Relaxed structures from a DFT study of an adlayer of NH on Al-terminated θ-CuAl2(001)

They can include metastable forms and reference structures, such as a clean host or a free molecule. Learned potentials proposed many of the starting structures, and made any amorphous part.

A slab (Al64Cu24H19N19), relaxed in rev-vdW-DF2 with the first 48 atoms held:
126
Lattice="12.0884 0 0 0 12.0884 0 0 0 22.5" pbc="T T F"
Al 3.979 0.957 6
Al 10.023 0.957 6
Al 0.957 2.065 6
Al 7.001 2.065 6
Al 5.088 3.979 6
Al 11.132 3.979 6
Al 2.065 5.088 6
Al 8.11 5.088 6
Al 3.979 7.001 6
Al 10.023 7.001 6
Al 0.957 8.11 6
Al 7.001 8.11 6
Al 5.088 10.023 6
Al 11.132 10.023 6
Al 2.065 11.132 6
Al 8.11 11.132 6
Cu 0 0 7.218
Cu 6.044 0 7.218
Cu 3.022 3.022 7.218
Cu 9.066 3.022 7.218
Cu 0 6.044 7.218
Cu 6.044 6.044 7.218
Cu 3.022 9.066 7.218
Cu 9.066 9.066 7.218
Al 2.065 0.957 8.435
Al 8.11 0.957 8.435
Al 5.088 2.065 8.435
Al 11.132 2.065 8.435
Al 0.957 3.979 8.435
Al 7.001 3.979 8.435
Al 3.979 5.088 8.435
Al 10.023 5.088 8.435
Al 2.065 7.001 8.435
Al 8.11 7.001 8.435
Al 5.088 8.11 8.435
Al 11.132 8.11 8.435
Al 0.957 10.023 8.435
Al 7.001 10.023 8.435
Al 3.979 11.132 8.435
Al 10.023 11.132 8.435
Cu 0 0 9.653
Cu 6.044 0 9.653
Cu 3.022 3.022 9.653
Cu 9.066 3.022 9.653
Cu 0 6.044 9.653
Cu 6.044 6.044 9.653
Cu 3.022 9.066 9.653
Cu 9.066 9.066 9.653
Al 8.22 5.19 10.707
Al 6.92 8.196 10.717
Al 2.056 11.156 10.717
Al 8.173 11.217 10.682
Al 3.965 1.016 10.84
Al 0.959 2.013 10.822
Al 7.061 2.019 10.825
Al 5.099 3.947 10.846
Al 2.103 5.122 10.811
Al 4.037 7.048 10.846
Al 11.143 9.955 10.804
Al 11.11 3.951 10.902
Al 4.974 10.083 10.876
Al 10.063 1.079 11.014
Al 10.239 7.089 10.998
Al 0.968 7.968 10.985
Cu 5.902 0.037 11.991
Cu 2.924 3.056 12.022
Cu 2.894 9.089 12.042
Cu 9.004 9.106 11.984
Cu 11.918 11.927 12.043
Cu 8.983 3.045 12.116
Cu 6.092 5.778 12.061
Cu 0.112 5.79 12.188
Al 8.293 7.022 12.988
Al 6.936 10.098 13.236
Al 1.989 0.863 13.276
Al 5.026 7.768 13.317
Al 7.928 1.283 13.54
Al 4.84 1.816 13.47
Al 10.137 5.035 13.572
Al 4.127 10.744 13.556
Al 10.023 10.979 13.611
Al 10.972 2.029 13.661
N 6.628 6.847 13.729
Al 11.122 7.867 13.716
N 0.826 11.568 13.727
N 6.847 11.873 13.714
N 3.676 3.263 13.838
N 8.46 4.19 13.775
Al 1.819 6.533 13.872
N 8.604 9.735 13.853
Al 6.6 4.217 13.992
N 2.73 9.626 14.009
Al 0.758 4.009 14.052
N 5.436 9.455 14.144
Al 0.915 9.739 14.09
N 3.703 0.412 14.175
N 0.847 2.109 14.171
N 3.694 6.762 14.221
N 6.485 2.337 14.311
N 9.698 6.77 14.296
N 9.687 0.716 14.375
H 2.968 2.849 14.464
H 3.072 8.794 14.488
N 11.142 9.723 14.48
H 0.226 11.946 14.471
H 6.255 12.001 14.543
H 8.723 3.614 14.595
N 11.044 3.804 14.649
N 0.715 7.791 14.641
H 8.822 9.027 14.557
Al 3.884 4.9 14.736
H 6.473 6.406 14.664
N 1.954 4.976 15.133
H 3.503 0.412 15.19
H 0.825 1.953 15.199
H 3.702 7.072 15.215
H 5.63 9.345 15.151
H 6.342 2.246 15.329
H 9.354 6.715 15.265
H 9.592 0.626 15.403
N 5.585 4.884 15.454
H 10.906 9.536 15.466
H 10.848 3.763 15.658
H 0.617 7.785 15.668
H 1.591 5.243 16.055
H 5.74 4.29 16.277

A slab (Al64Cu24H19N19), relaxed in rev-vdW-DF2 with the first 48 atoms held:
126
Lattice="12.0884 0 0 0 12.0884 0 0 0 22.5" pbc="T T F"
Al 3.979 0.957 6
Al 10.023 0.957 6
Al 0.957 2.065 6
Al 7.001 2.065 6
Al 5.088 3.979 6
Al 11.132 3.979 6
Al 2.065 5.088 6
Al 8.11 5.088 6
Al 3.979 7.001 6
Al 10.023 7.001 6
Al 0.957 8.11 6
Al 7.001 8.11 6
Al 5.088 10.023 6
Al 11.132 10.023 6
Al 2.065 11.132 6
Al 8.11 11.132 6
Cu 0 0 7.218
Cu 6.044 0 7.218
Cu 3.022 3.022 7.218
Cu 9.066 3.022 7.218
Cu 0 6.044 7.218
Cu 6.044 6.044 7.218
Cu 3.022 9.066 7.218
Cu 9.066 9.066 7.218
Al 2.065 0.957 8.435
Al 8.11 0.957 8.435
Al 5.088 2.065 8.435
Al 11.132 2.065 8.435
Al 0.957 3.979 8.435
Al 7.001 3.979 8.435
Al 3.979 5.088 8.435
Al 10.023 5.088 8.435
Al 2.065 7.001 8.435
Al 8.11 7.001 8.435
Al 5.088 8.11 8.435
Al 11.132 8.11 8.435
Al 0.957 10.023 8.435
Al 7.001 10.023 8.435
Al 3.979 11.132 8.435
Al 10.023 11.132 8.435
Cu 0 0 9.653
Cu 6.044 0 9.653
Cu 3.022 3.022 9.653
Cu 9.066 3.022 9.653
Cu 0 6.044 9.653
Cu 6.044 6.044 9.653
Cu 3.022 9.066 9.653
Cu 9.066 9.066 9.653
Al 6.917 8.187 10.64
Al 8.106 11.203 10.696
Al 3.961 0.821 10.76
Al 10.009 0.998 10.832
Al 0.989 2.03 10.809
Al 3.977 6.906 10.84
Al 9.974 7.06 10.785
Al 0.943 8.044 10.772
Al 2.026 11.064 10.753
Al 7.05 2.005 10.861
Al 8.029 5.037 10.875
Al 11.099 9.964 10.888
Al 5.065 3.93 10.978
Al 11.118 3.947 10.955
Al 1.973 4.93 10.976
Al 4.973 9.984 10.951
Cu 3.141 2.658 12.01
Cu 8.906 9.18 11.98
Cu 5.876 11.994 12.027
Cu 11.964 12.004 11.981
Cu 9.058 2.97 12.133
Cu 11.73 5.99 12.106
Cu 2.974 8.791 12.06
Cu 6.005 5.78 12.247
Al 8.126 7.048 12.861
N 2.079 4.885 12.964
Al 10.943 1.699 13.291
H 2.93 4.393 13.304
Al 2.223 6.758 13.298
Al 10.902 7.996 13.426
Al 0.739 10.136 13.382
Al 7.772 1.284 13.527
Al 1.879 1.256 13.563
N 6.483 7.364 13.649
Al 4.761 8.021 13.607
Al 6.74 10.084 13.587
Al 9.932 10.932 13.553
Al 3.901 10.967 13.61
Al 0.509 4.243 13.773
N 0.467 7.145 13.768
N 2.469 9.738 13.811
N 0.685 11.936 13.816
N 6.699 11.907 13.832
N 8.506 9.756 13.892
N 8.888 3.884 14.018
Al 7.029 4.244 14.001
Al 4.506 2.26 14.053
Al 10.196 5.203 14.054
N 0.433 2.425 14.203
N 9.475 6.928 14.213
N 9.596 0.653 14.252
N 6.424 2.457 14.349
N 11.223 9.678 14.276
H 5.995 0.09 14.526
N 3.544 0.597 14.463
H 8.762 9.003 14.533
N 5.111 9.709 14.457
H 0.071 0.013 14.623
H 0.257 6.598 14.639
H 6.565 6.882 14.584
H 2.602 9.154 14.643
N 3.64 6.819 14.665
H 9.094 3.243 14.802
Al 4.614 5.222 15.011
H 0.271 2.392 15.222
N 3.843 3.597 15.193
N 11.617 4.934 15.186
H 9.148 7.065 15.181
H 9.572 0.602 15.285
H 11.339 9.583 15.297
H 6.462 2.425 15.384
H 2.838 3.552 15.388
H 3.395 0.421 15.473
N 6.385 5.26 15.456
H 3.314 7.24 15.548
H 5.177 9.7 15.484
H 11.521 4.383 16.044
H 6.583 4.835 16.372

A slab (Al64Cu24H19N19), relaxed in rev-vdW-DF2 with the first 48 atoms held:
126
Lattice="12.0884 0 0 0 12.0884 0 0 0 22.5" pbc="T T F"
Al 3.979 0.957 6
Al 10.023 0.957 6
Al 0.957 2.065 6
Al 7.001 2.065 6
Al 5.088 3.979 6
Al 11.132 3.979 6
Al 2.065 5.088 6
Al 8.11 5.088 6
Al 3.979 7.001 6
Al 10.023 7.001 6
Al 0.957 8.11 6
Al 7.001 8.11 6
Al 5.088 10.023 6
Al 11.132 10.023 6
Al 2.065 11.132 6
Al 8.11 11.132 6
Cu 0 0 7.218
Cu 6.044 0 7.218
Cu 3.022 3.022 7.218
Cu 9.066 3.022 7.218
Cu 0 6.044 7.218
Cu 6.044 6.044 7.218
Cu 3.022 9.066 7.218
Cu 9.066 9.066 7.218
Al 2.065 0.957 8.435
Al 8.11 0.957 8.435
Al 5.088 2.065 8.435
Al 11.132 2.065 8.435
Al 0.957 3.979 8.435
Al 7.001 3.979 8.435
Al 3.979 5.088 8.435
Al 10.023 5.088 8.435
Al 2.065 7.001 8.435
Al 8.11 7.001 8.435
Al 5.088 8.11 8.435
Al 11.132 8.11 8.435
Al 0.957 10.023 8.435
Al 7.001 10.023 8.435
Al 3.979 11.132 8.435
Al 10.023 11.132 8.435
Cu 0 0 9.653
Cu 6.044 0 9.653
Cu 3.022 3.022 9.653
Cu 9.066 3.022 9.653
Cu 0 6.044 9.653
Cu 6.044 6.044 9.653
Cu 3.022 9.066 9.653
Cu 9.066 9.066 9.653
Al 2.048 11.106 10.713
Al 8.097 11.163 10.695
Al 9.979 0.967 10.808
Al 0.976 2.071 10.798
Al 8.062 5.051 10.815
Al 9.935 7.068 10.835
Al 0.961 8.072 10.759
Al 4.016 0.821 10.877
Al 7.046 2.001 10.851
Al 5.061 3.924 10.919
Al 11.126 4.013 10.932
Al 4.034 6.949 10.905
Al 5.117 9.894 10.901
Al 11.114 9.989 10.888
Al 2.003 4.992 11.007
Al 7.034 7.933 10.95
Cu 11.946 0.007 11.974
Cu 3.108 2.734 11.984
Cu 3.039 8.89 12.036
Cu 8.919 9.157 12.019
Cu 9.064 2.996 12.057
Cu 6.053 5.868 12.108
Cu 11.731 6.067 12.117
Cu 5.968 11.911 12.062
N 2.095 5.005 13.005
Al 10.939 1.851 13.247
Al 2.249 6.895 13.295
Al 0.693 10.262 13.347
H 2.932 4.511 13.378
Al 10.848 8.093 13.432
Al 7.809 1.316 13.511
Al 9.993 11.091 13.501
Al 1.828 1.441 13.597
Al 7.204 4.209 13.621
Al 3.808 11.278 13.561
N 0.467 7.282 13.739
N 2.447 9.916 13.659
Al 0.524 4.402 13.826
Al 4.749 8.409 13.825
N 8.559 9.976 13.818
N 0.674 12.071 13.813
N 9.059 3.906 13.908
Al 7.565 6.93 13.854
N 6.707 11.997 13.923
Al 4.539 2.464 13.994
Al 10.232 5.349 14.037
Al 6.745 10.174 14.128
N 9.624 0.795 14.23
N 0.378 2.581 14.215
N 6.486 2.571 14.238
N 11.225 9.786 14.277
N 9.441 7.044 14.353
H 8.876 9.234 14.448
H 5.938 0.293 14.477
N 3.485 0.888 14.496
Al 4.918 5.514 14.459
N 6.545 8.303 14.508
H 2.584 9.413 14.545
H 0.042 0.144 14.608
H 0.279 6.761 14.631
N 3.704 7.014 14.621
H 9.18 3.295 14.73
N 4.86 10.175 14.653
N 4.138 3.953 15.024
N 6.764 5.525 14.954
H 0.189 2.528 15.228
N 11.63 5.114 15.226
H 9.609 0.741 15.263
H 6.524 2.675 15.267
H 11.346 9.721 15.298
H 3.2 4.035 15.43
H 9.48 7.152 15.383
H 3.415 0.666 15.504
H 6.367 8.187 15.518
H 3.378 7.142 15.591
H 4.666 10.197 15.662
H 7.052 5.35 15.93
H 11.519 4.559 16.081

A slab (Al64Cu24H19N19), relaxed in rev-vdW-DF2 with the first 48 atoms held:
126
Lattice="12.0884 0 0 0 12.0884 0 0 0 22.5" pbc="T T F"
Al 3.979 0.957 6
Al 10.023 0.957 6
Al 0.957 2.065 6
Al 7.001 2.065 6
Al 5.088 3.979 6
Al 11.132 3.979 6
Al 2.065 5.088 6
Al 8.11 5.088 6
Al 3.979 7.001 6
Al 10.023 7.001 6
Al 0.957 8.11 6
Al 7.001 8.11 6
Al 5.088 10.023 6
Al 11.132 10.023 6
Al 2.065 11.132 6
Al 8.11 11.132 6
Cu 0 0 7.218
Cu 6.044 0 7.218
Cu 3.022 3.022 7.218
Cu 9.066 3.022 7.218
Cu 0 6.044 7.218
Cu 6.044 6.044 7.218
Cu 3.022 9.066 7.218
Cu 9.066 9.066 7.218
Al 2.065 0.957 8.435
Al 8.11 0.957 8.435
Al 5.088 2.065 8.435
Al 11.132 2.065 8.435
Al 0.957 3.979 8.435
Al 7.001 3.979 8.435
Al 3.979 5.088 8.435
Al 10.023 5.088 8.435
Al 2.065 7.001 8.435
Al 8.11 7.001 8.435
Al 5.088 8.11 8.435
Al 11.132 8.11 8.435
Al 0.957 10.023 8.435
Al 7.001 10.023 8.435
Al 3.979 11.132 8.435
Al 10.023 11.132 8.435
Cu 0 0 9.653
Cu 6.044 0 9.653
Cu 3.022 3.022 9.653
Cu 9.066 3.022 9.653
Cu 0 6.044 9.653
Cu 6.044 6.044 9.653
Cu 3.022 9.066 9.653
Cu 9.066 9.066 9.653
Al 8.219 5.19 10.707
Al 6.919 8.197 10.716
Al 2.055 11.155 10.718
Al 8.174 11.219 10.682
Al 3.963 1.015 10.839
Al 0.958 2.015 10.82
Al 7.06 2.019 10.823
Al 5.099 3.947 10.846
Al 2.103 5.122 10.811
Al 4.037 7.048 10.845
Al 11.141 9.956 10.805
Al 11.109 3.953 10.902
Al 4.973 10.084 10.876
Al 10.063 1.081 11.015
Al 10.238 7.089 10.998
Al 0.967 7.969 10.985
Cu 5.9 0.038 11.99
Cu 2.924 3.057 12.022
Cu 2.894 9.089 12.043
Cu 9.001 9.107 11.984
Cu 11.917 11.928 12.042
Cu 8.981 3.047 12.116
Cu 6.092 5.779 12.061
Cu 0.111 5.792 12.189
Al 8.294 7.022 12.988
Al 6.937 10.098 13.235
Al 1.99 0.864 13.274
Al 5.026 7.77 13.316
Al 7.93 1.283 13.538
Al 4.841 1.817 13.469
Al 10.137 5.034 13.572
Al 4.128 10.746 13.555
Al 10.023 10.98 13.611
Al 10.972 2.029 13.66
N 6.628 6.848 13.728
Al 11.125 7.865 13.715
N 0.827 11.569 13.725
N 6.848 11.873 13.711
N 3.676 3.264 13.837
N 8.459 4.193 13.774
Al 1.82 6.534 13.872
N 8.604 9.735 13.854
Al 6.6 4.217 13.991
N 2.731 9.627 14.01
Al 0.757 4.011 14.054
N 5.437 9.457 14.144
Al 0.916 9.74 14.086
N 3.703 0.413 14.175
N 0.847 2.111 14.169
N 3.695 6.763 14.221
N 6.486 2.337 14.311
N 9.699 6.771 14.297
N 9.688 0.717 14.375
H 2.97 2.849 14.464
H 3.071 8.795 14.488
N 11.143 9.723 14.477
H 0.226 11.946 14.469
H 6.256 12.001 14.541
H 8.723 3.616 14.593
N 0.717 7.793 14.642
H 8.823 9.025 14.555
N 11.042 3.804 14.651
Al 3.885 4.901 14.734
H 6.471 6.406 14.662
N 1.956 4.978 15.134
H 3.502 0.413 15.189
H 0.825 1.95 15.196
H 3.704 7.074 15.215
H 5.631 9.347 15.15
H 6.344 2.245 15.329
H 9.355 6.717 15.266
H 9.591 0.629 15.403
N 5.585 4.885 15.453
H 10.908 9.534 15.463
H 10.842 3.76 15.658
H 0.621 7.791 15.669
H 1.595 5.245 16.056
H 5.741 4.291 16.276
